Relaxed structures from a DFT study of the (305)[010] symmetric tilt grain boundary in C11b MoSi2

They can include metastable forms and reference structures, such as a clean host or a free molecule. Learned potentials proposed many of the starting structures, and made any amorphous part.

One form of the boundary (28 Mo and 56 Si atoms), relaxed in r2SCAN:
84
Lattice="3.2018 0 0 -1.6009 14.1985 0 0 0 25.1678" pbc="T T T"
Si 2.401 5.323 0.021
Si -0.8 11.453 0.512
Mo 0.8 3.34 0.633
Si 0.8 9.451 1.092
Si 2.401 1.381 1.313
Mo -0.8 7.496 1.593
Si -0.8 13.597 1.925
Si 0.8 5.53 2.107
Si 2.401 3.614 2.52
Mo 0.8 11.623 2.592
Si -0.8 9.58 3.208
Mo 0.8 1.578 3.363
Si 0.8 7.621 3.731
Si 0.8 13.88 3.916
Mo 2.401 5.692 4.069
Si -0.8 11.619 4.615
Si 2.401 3.252 4.731
Mo 0.8 9.693 5.291
Si -0.8 13.72 5.825
Si 0.8 5.512 5.93
Si -0.8 7.716 5.856
Mo 2.401 1.396 6.312
Si 0.8 3.279 6.943
Mo -0.8 11.5 7.107
Si 2.401 5.317 7.743
Si 0.8 13.348 7.729
Mo 0.8 7.221 7.962
Si 0.8 1.147 8.338
Si -0.8 9.259 8.338
Mo 2.401 3.128 8.959
Si 0.8 11.176 9.063
Si 0.8 5.102 9.636
Mo -0.8 13.2 9.779
Si -0.8 7.134 10.035
Si 2.401 0.94 10.409
Mo 0.8 9.045 10.589
Si 0.8 2.939 11.024
Si -0.8 11.007 11.136
Mo 2.401 4.906 11.6
Si 0.8 13.004 11.8
Si 0.8 6.886 12.142
Mo 0.8 0.787 12.46
Si -0.8 8.875 12.605
Si 2.401 2.745 13.096
Mo 0.8 10.859 13.217
Si 0.8 4.747 13.676
Si -0.8 12.817 13.897
Mo 2.401 6.702 14.177
Si 2.401 0.602 14.509
Si 0.8 8.669 14.69
Si -0.8 10.585 15.104
Mo 0.8 2.576 15.176
Si 2.401 4.618 15.792
Mo 0.8 12.62 15.947
Si 0.8 6.577 16.315
Si 0.8 0.318 16.5
Mo -0.8 8.506 16.653
Si 2.401 2.579 17.198
Si -0.8 10.947 17.314
Mo 0.8 4.505 17.875
Si 2.401 0.479 18.409
Si 2.401 6.483 18.44
Si 0.8 8.687 18.514
Mo -0.8 12.802 18.896
Si 0.8 10.92 19.527
Mo 2.401 2.699 19.691
Si 0.8 0.851 20.313
Si -0.8 8.881 20.327
Mo 0.8 6.977 20.546
Si 2.401 4.939 20.922
Si 0.8 13.052 20.922
Mo -0.8 11.071 21.543
Si 0.8 3.022 21.647
Si 0.8 9.096 22.22
Mo 2.401 0.998 22.362
Si 2.401 7.064 22.618
Si -0.8 13.258 22.993
Mo 0.8 5.154 23.173
Si 0.8 11.259 23.608
Si 2.401 3.191 23.72
Mo -0.8 9.292 24.184
Si 0.8 1.195 24.384
Si 0.8 7.313 24.726
Mo 0.8 13.412 25.043

One form of the boundary (28 Mo and 56 Si atoms), relaxed in r2SCAN:
84
Lattice="3.2018 0 0 -1.6009 14.1985 0 0 0 25.0951" pbc="T T T"
Si 0.8 2.815 0.087
Si 0.8 8.966 0.532
Mo 2.401 0.861 0.743
Si 2.401 6.964 1.006
Si -0.8 13.072 1.388
Mo 0.8 4.977 1.56
Si 0.8 11.084 2.006
Si 2.401 3.009 2.145
Mo -0.8 9.116 2.556
Si 0.8 1.008 2.79
Si 0.8 7.211 3.096
Mo 0.8 13.274 3.417
Si 2.401 5.178 3.509
Si -0.8 11.252 4.098
Mo 0.8 3.188 4.222
Si 0.8 9.341 4.803
Si 2.401 1.198 4.894
Mo -0.8 7.296 5.171
Si 0.8 5.375 5.399
Si -0.8 13.431 5.485
Si 2.401 3.355 6.15
Mo 0.8 11.563 6.05
Mo 0.8 1.468 6.963
Si 2.401 5.687 7.147
Si 0.8 7.776 7.259
Si 0.8 13.775 7.382
Mo -0.8 9.681 7.861
Si 2.401 3.576 8.495
Si 0.8 11.625 8.531
Mo 0.8 5.593 9.021
Si -0.8 13.823 9.269
Si -0.8 7.588 9.419
Mo 2.401 1.497 9.832
Si 0.8 9.547 9.924
Si 0.8 3.437 10.442
Mo -0.8 11.564 10.562
Si 2.401 5.44 11.031
Si 0.8 13.524 11.256
Mo 0.8 7.418 11.511
Si 0.8 1.315 11.855
Si -0.8 9.38 12.038
Mo 2.401 3.268 12.478
Si 0.8 11.383 12.635
Si 0.8 5.232 13.08
Mo -0.8 13.338 13.291
Si -0.8 7.235 13.554
Si 2.401 1.127 13.936
Mo 0.8 9.221 14.108
Si 0.8 3.115 14.553
Si -0.8 11.189 14.693
Mo 2.401 5.082 15.103
Si 0.8 13.191 15.337
Si 0.8 6.988 15.644
Mo 0.8 0.925 15.964
Si -0.8 9.021 16.057
Si 2.401 2.946 16.646
Mo 0.8 11.01 16.769
Si 0.8 4.858 17.351
Si -0.8 13.001 17.441
Mo 2.401 6.902 17.718
Si 0.8 8.824 17.947
Si 2.401 0.767 18.033
Mo 0.8 2.635 18.598
Si -0.8 10.843 18.697
Mo 0.8 12.73 19.51
Si -0.8 8.512 19.695
Si 0.8 6.422 19.807
Si 0.8 0.424 19.93
Mo 2.401 4.517 20.408
Si -0.8 10.623 21.043
Si 0.8 2.573 21.078
Mo 0.8 8.606 21.568
Si 2.401 0.375 21.817
Si 2.401 6.61 21.967
Mo -0.8 12.701 22.38
Si 0.8 4.651 22.472
Si 0.8 10.761 22.989
Mo 2.401 2.635 23.11
Si -0.8 8.759 23.579
Si 0.8 0.675 23.804
Mo 0.8 6.781 24.059
Si 0.8 12.883 24.402
Si 2.401 4.818 24.586
Mo -0.8 10.93 25.025

One form of the boundary (28 Mo and 56 Si atoms), relaxed in r2SCAN:
84
Lattice="3.2018 0 0 -1.6009 14.1985 0 0 0 25.1392" pbc="T T T"
Si 2.401 0.363 0.157
Si 2.401 6.492 0.446
Mo -0.8 12.592 0.772
Si 0.8 4.506 1.016
Si 0.8 10.646 1.415
Mo 2.401 2.539 1.609
Si -0.8 8.625 1.916
Si 0.8 0.561 2.235
Mo 0.8 6.649 2.486
Si 0.8 12.801 2.822
Si 2.401 4.713 3.136
Mo -0.8 10.88 3.502
Si 0.8 2.723 3.603
Si 0.8 8.823 3.919
Mo 2.401 0.776 4.247
Si 2.401 6.786 4.564
Si -0.8 13.059 4.828
Mo 0.8 4.85 5.244
Si 2.401 2.98 5.476
Si 0.8 10.934 5.706
Mo -0.8 8.932 5.788
Si 0.8 7.308 6.627
Si 2.401 0.175 6.68
Mo 0.8 2.15 7.213
Si 2.401 4.142 7.647
Si -0.8 10.421 7.642
Mo 0.8 12.268 8.091
Si 0.8 6.024 8.466
Si -0.8 14.187 8.629
Mo -0.8 8.055 8.854
Si 2.401 1.996 9.213
Si 0.8 10.021 9.494
Mo 0.8 3.944 9.808
Si -0.8 12.043 10.069
Si 2.401 5.904 10.433
Mo 0.8 14.022 10.69
Si 0.8 7.886 10.905
Si 0.8 1.77 11.296
Mo -0.8 9.851 11.54
Si 2.401 3.762 11.87
Si 0.8 11.829 12.134
Mo 0.8 5.729 12.457
Si -0.8 13.835 12.726
Si -0.8 7.707 13.016
Mo 2.401 1.607 13.341
Si 0.8 9.693 13.586
Si 0.8 3.553 13.985
Mo -0.8 11.66 14.179
Si 2.401 5.573 14.485
Si 0.8 13.638 14.804
Mo 0.8 7.55 15.055
Si 0.8 1.398 15.392
Si -0.8 9.486 15.706
Mo 2.401 3.318 16.072
Si 0.8 11.475 16.173
Si 0.8 5.375 16.488
Mo -0.8 13.423 16.816
Si -0.8 7.412 17.133
Si 2.401 1.139 17.398
Mo 0.8 9.349 17.813
Si -0.8 11.218 18.046
Si 0.8 3.264 18.276
Mo 2.401 5.267 18.358
Si 0.8 6.89 19.196
Si -0.8 14.024 19.25
Mo 0.8 12.048 19.783
Si 2.401 3.778 20.212
Si -0.8 10.057 20.217
Mo 0.8 1.93 20.661
Si 0.8 8.175 21.036
Si 2.401 0.012 21.199
Mo 2.401 6.143 21.424
Si -0.8 12.202 21.782
Si 0.8 4.178 22.064
Mo 0.8 10.254 22.378
Si 2.401 2.156 22.638
Si -0.8 8.294 23.002
Mo 0.8 0.176 23.26
Si 0.8 6.312 23.475
Si 0.8 12.428 23.865
Mo 2.401 4.348 24.11
Si -0.8 10.437 24.439
Si 0.8 2.369 24.703
Mo 0.8 8.47 25.027

One form of the boundary (54 Mo and 108 Si atoms), relaxed in r2SCAN:
162
Lattice="6.4036 0 0 -1.6009 14.1985 0 0 0 24.3813" pbc="T T T"
Mo -0.796 8.522 0.007
Mo 2.397 8.523 0.007
Si 0.8 0.42 0.362
Si 4.004 0.419 0.36
Si 0.801 6.549 0.644
Si 4.002 6.538 0.64
Mo 0.801 12.636 0.883
Mo 4.003 12.636 0.897
Si 2.402 4.561 1.297
Si 5.603 4.561 1.297
Si -0.796 10.681 1.488
Si 2.397 10.681 1.487
Mo 0.801 2.611 1.882
Mo 4.002 2.608 1.888
Si 4.002 8.695 2.022
Si 0.801 8.673 2.083
Si 2.402 0.654 2.392
Si 5.604 0.654 2.394
Mo 2.418 6.733 2.668
Mo 5.587 6.733 2.668
Si -0.791 12.859 2.936
Si 2.393 12.86 2.936
Si 0.801 4.714 3.436
Si 4.002 4.702 3.423
Mo 4.002 10.902 3.531
Mo 0.801 10.933 3.564
Si 2.401 2.785 4.14
Si 5.604 2.788 4.137
Si -0.901 8.901 4.067
Si 2.502 8.901 4.067
Mo 0.801 0.758 4.397
Mo 4.002 0.76 4.397
Si 4.003 6.856 4.676
Si 0.8 6.842 4.753
Si 4.003 13.034 4.934
Si 0.8 13.052 4.941
Mo 2.415 5.061 5.452
Mo 5.59 5.06 5.454
Si -0.804 10.981 5.66
Si 2.405 10.981 5.659
Mo 0.801 9.032 5.771
Si 2.6 7.64 6.559
Si 5.406 7.639 6.56
Si 0.784 0.093 6.653
Si 4.018 0.094 6.653
Mo 2.403 2.073 6.863
Mo 5.601 2.084 6.864
Si 0.805 3.997 7.235
Si 3.998 4.004 7.28
Si 4.002 10.273 7.448
Si 0.8 10.402 7.637
Mo -0.835 12.209 7.998
Mo 2.435 12.208 7.998
Si 2.353 5.971 8.098
Si 5.652 5.97 8.098
Si 0.8 14.157 8.49
Si 4.002 14.171 8.501
Mo 4.002 8.03 8.716
Mo 0.8 8.07 8.728
Si 0.801 1.947 8.922
Si 4 1.946 8.925
Si -0.825 9.986 9.399
Si 2.425 9.986 9.399
Mo 2.396 3.884 9.508
Mo 5.608 3.885 9.51
Si 0.8 11.993 9.966
Si 4.002 11.983 9.978
Si 0.8 5.875 10.147
Si 4.002 5.862 10.111
Mo -0.8 13.969 10.524
Mo 2.4 13.969 10.522
Si -0.795 7.832 10.746
Si 2.395 7.832 10.746
Si 2.4 1.737 11.038
Si 5.603 1.738 11.037
Mo 0.8 9.811 11.422
Mo 4.002 9.808 11.416
Si 0.8 3.728 11.583
Si 4.002 3.728 11.578
Si -0.798 11.773 12.04
Si 2.398 11.772 12.039
Mo 2.406 5.676 12.197
Mo 5.598 5.676 12.198
Si 0.799 13.78 12.551
Si 4.003 13.779 12.553
Si 4.002 7.65 12.835
Si 0.8 7.661 12.831
Mo 0.8 1.562 13.088
Mo 4.002 1.563 13.074
Si -0.801 9.637 13.487
Si 2.401 9.637 13.487
Si 2.406 3.517 13.678
Si 5.598 3.518 13.678
Mo 0.801 11.591 14.079
Mo 4.001 11.587 14.073
Si 0.8 5.503 14.212
Si 4.002 5.525 14.274
Si -0.801 13.545 14.585
Si 2.401 13.544 14.582
Mo -0.784 7.466 14.858
Mo 2.384 7.466 14.858
Si 2.41 1.339 15.127
Si 5.594 1.339 15.126
Si 0.8 9.497 15.614
Si 4.002 9.485 15.626
Mo 0.801 3.297 15.721
Mo 4.001 3.265 15.755
Si 2.3 5.298 16.258
Si 5.704 5.298 16.258
Si -0.801 11.41 16.328
Si 2.402 11.413 16.33
Mo 0.801 13.439 16.587
Mo 4.001 13.44 16.587
Si 0.799 7.343 16.867
Si 4.003 7.357 16.943
Si 4.003 1.147 17.132
Si 0.8 1.164 17.125
Mo -0.787 9.139 17.645
Mo 2.387 9.137 17.643
Si 2.397 3.218 17.85
Si 5.606 3.218 17.851
Mo 4.002 5.167 17.962
Si 2.203 6.559 18.75
Si -0.603 6.559 18.751
Si 0.785 14.104 18.844
Si 4.019 14.106 18.844
Mo -0.798 12.115 19.055
Mo 2.4 12.125 19.054
Si 3.997 10.201 19.426
Si 0.805 10.194 19.47
Si 0.801 3.926 19.638
Si 4.003 3.797 19.827
Mo 2.368 1.99 20.188
Mo 5.638 1.99 20.188
Si -0.849 8.229 20.289
Si 2.45 8.228 20.289
Si 0.801 0.028 20.692
Si 4.003 0.042 20.681
Mo 4.003 6.129 20.919
Mo 0.801 6.168 20.907
Si 0.802 12.252 21.116
Si 4.001 12.252 21.113
Si 2.378 4.212 21.59
Si 5.628 4.212 21.59
Mo -0.805 10.314 21.701
Mo 2.407 10.315 21.699
Si 0.801 2.216 22.168
Si 4.003 2.205 22.157
Si 0.8 8.337 22.301
Si 4.003 8.323 22.337
Mo 2.402 0.23 22.712
Mo 5.603 0.229 22.714
Si 2.407 6.366 22.937
Si 5.598 6.366 22.937
Si -0.801 12.461 23.228
Si 2.402 12.461 23.229
Mo 0.801 4.391 23.606
Mo 4.002 4.387 23.612
Si 0.8 10.47 23.769
Si 4.003 10.471 23.774
Si 2.405 2.426 24.23
Si 5.6 2.426 24.231

The cleaved cell (28 Mo and 56 Si atoms), relaxed in r2SCAN:
84
Lattice="3.2018 0 0 -1.6009 14.1985 0 0 0 38.1678" pbc="T T F"
Si -0.799 13.612 6.309
Mo 2.403 1.315 6.847
Si 0.802 3.27 7.343
Mo -0.799 11.483 7.683
Si 2.403 5.336 8.03
Si 0.802 13.351 8.193
Mo 0.802 7.205 8.576
Si 0.802 1.146 8.794
Si -0.799 9.232 8.99
Mo 2.403 3.152 9.409
Si 0.802 11.176 9.576
Si 0.802 5.11 10.008
Mo -0.799 13.207 10.291
Si -0.799 7.088 10.53
Si 2.403 0.959 10.872
Mo 0.802 9.049 11.136
Si 0.802 2.957 11.466
Si -0.799 11.018 11.646
Mo 2.403 4.906 12.085
Si 0.802 13.017 12.29
Si 0.802 6.875 12.624
Mo 0.802 0.794 12.949
Si -0.799 8.867 13.123
Si 2.403 2.75 13.556
Mo 0.802 10.864 13.727
Si 0.802 4.736 14.132
Si -0.799 12.825 14.385
Mo 2.403 6.694 14.679
Si 2.403 0.606 14.986
Si 0.802 8.662 15.185
Si -0.799 10.584 15.598
Mo 0.802 2.571 15.67
Si 2.403 4.61 16.267
Mo 0.802 12.621 16.453
Si 0.802 6.566 16.798
Si 0.802 0.319 16.979
Mo -0.799 8.501 17.15
Si 2.403 2.575 17.681
Si -0.799 10.937 17.808
Mo 0.802 4.491 18.356
Si 2.403 0.482 18.903
Si 2.403 6.464 18.929
Si 0.802 8.672 19.003
Mo -0.799 12.807 19.371
Si 0.802 10.915 20.006
Mo 2.403 2.703 20.184
Si 0.802 0.856 20.806
Si -0.799 8.868 20.812
Mo 0.802 6.961 21.033
Si 0.802 13.052 21.406
Si 2.403 4.928 21.46
Mo -0.799 11.067 22.012
Si 0.802 3.015 22.157
Si 0.802 9.084 22.695
Mo 2.403 1.002 22.853
Si 2.403 7.052 23.114
Si -0.799 13.258 23.472
Mo 0.802 5.139 23.679
Si 0.802 11.254 24.078
Si 2.403 3.185 24.257
Mo -0.799 9.278 24.646
Si 0.802 1.197 24.89
Si 0.802 7.287 25.214
Mo 0.802 13.418 25.498
Si 2.403 5.307 25.736
Si -0.799 11.45 26.135
Mo 0.802 3.341 26.347
Si 0.802 9.436 26.707
Si 2.403 1.368 27.005
Mo -0.799 7.473 27.227
Si -0.799 13.585 27.563
Si 0.802 5.52 27.865
Mo 0.802 11.628 28.169
Si 2.403 3.579 28.297
Si -0.799 9.616 28.769
Mo 0.802 1.543 29.022
Si 0.802 7.62 29.326
Si 0.802 13.797 29.535
Mo 2.403 5.694 29.873
Si -0.799 11.724 30.269
Si 2.403 3.083 30.522
Mo 0.802 9.741 30.707
Si -0.799 7.902 31.299
Si 0.802 6 31.859

The cleaved cell (28 Mo and 56 Si atoms), relaxed in r2SCAN:
84
Lattice="3.2018 0 0 -1.6009 14.1985 0 0 0 38.1678" pbc="T T F"
Si -0.818 11.344 6.5
Si -0.818 13.589 7.412
Si 0.783 5.625 7.495
Si -0.818 7.709 7.779
Mo 0.783 9.782 7.807
Mo 2.384 1.248 8.12
Si 0.783 3.219 8.55
Mo -0.818 11.451 9.023
Si 2.384 5.266 9.318
Si 0.783 13.411 9.525
Mo 0.783 7.226 9.77
Si 0.783 1.155 10.091
Si -0.818 9.215 10.206
Mo 2.384 3.144 10.716
Si 0.783 11.23 11
Si 0.783 5.081 11.322
Mo -0.818 13.215 11.622
Si 2.384 7.102 11.836
Si 2.384 0.969 12.185
Mo 0.783 9.044 12.429
Si 0.783 2.952 12.765
Si -0.818 11.018 12.992
Mo 2.384 4.913 13.377
Si 0.783 13.031 13.619
Si 0.783 6.876 13.929
Mo 0.783 0.805 14.268
Si -0.818 8.865 14.422
Si 2.384 2.755 14.867
Mo 0.783 10.869 15.047
Si 0.783 4.744 15.443
Si -0.818 12.829 15.709
Mo 2.384 6.699 15.982
Si 2.384 0.613 16.303
Si 0.783 8.666 16.496
Si -0.818 10.587 16.919
Mo 0.783 2.578 16.981
Si 2.384 4.616 17.576
Mo 0.783 12.626 17.775
Si 0.783 6.571 18.111
Si 0.783 0.324 18.298
Mo -0.818 8.503 18.46
Si 2.384 2.579 18.994
Si -0.818 10.935 19.127
Mo 0.783 4.494 19.662
Si 2.384 0.489 20.223
Si 2.384 6.468 20.245
Si 0.783 8.674 20.314
Mo -0.818 12.812 20.676
Si 0.783 10.917 21.32
Mo 2.384 2.71 21.497
Si 0.783 0.861 22.126
Si -0.818 8.865 22.129
Mo 0.783 6.961 22.339
Si 0.783 13.055 22.725
Si 2.384 4.928 22.788
Mo -0.818 11.068 23.317
Si 0.783 3.017 23.482
Si 0.783 9.085 24.007
Mo 2.384 1.007 24.161
Si 2.384 7.055 24.431
Si -0.818 13.26 24.794
Mo 0.783 5.148 24.995
Si 0.783 11.262 25.392
Si 2.384 3.18 25.597
Mo -0.818 9.277 25.943
Si 0.783 1.199 26.215
Si 0.783 7.297 26.523
Mo 0.783 13.414 26.801
Si 2.384 5.306 27.058
Si -0.818 11.452 27.459
Mo 0.783 3.36 27.643
Si 0.783 9.453 28.007
Si 2.384 1.377 28.303
Mo -0.818 7.51 28.567
Si -0.818 13.572 28.911
Si 0.783 5.492 29.161
Mo 0.783 11.63 29.431
Si 2.384 3.517 29.757
Si -0.818 9.712 29.967
Mo 0.783 1.584 30.266
Si 0.783 7.61 30.63
Si 0.783 13.884 30.81
Mo 2.384 5.662 31.104
Si 0.783 3.784 31.667
